Relaxed crystal structures

Pr5Ir2O12 (C2/m), relaxed in r2SCAN:
{"group": "C2/m", "cell": {"a": 12.81, "b": 6.169, "c": 7.567, "beta": 107.04}, "sites": [["Pr", "2a", 0, 0, 0], ["Pr", "4i", 0.3048, 0, 0.1417], ["Pr", "4i", 0.3051, 0, 0.6649], ["Ir", "4h", 0, 0.2467, 0.5], ["O", "4i", -0.0003, 0, 0.3322], ["O", "4i", 0.4992, 0, 0.6709], ["O", "8j", 0.1533, 0.2488, 0.0768], ["O", "8j", 0.1598, 0.2628, 0.5796]]}

Er5Ir2O12 (C2/m), relaxed in r2SCAN:
{"group": "C2/m", "cell": {"a": 12.169, "b": 5.881, "c": 7.125, "beta": 107.15}, "sites": [["Er", "2a", 0, 0, 0], ["Er", "4i", 0.3003, 0, 0.1382], ["Er", "4i", 0.3087, 0, 0.6718], ["Ir", "4h", 0, 0.2474, 0.5], ["O", "4i", 0.0004, 0, 0.3157], ["O", "4i", 0.5002, 0, 0.6919], ["O", "8j", 0.152, 0.2495, 0.0728], ["O", "8j", 0.1669, 0.2649, 0.5857]]}
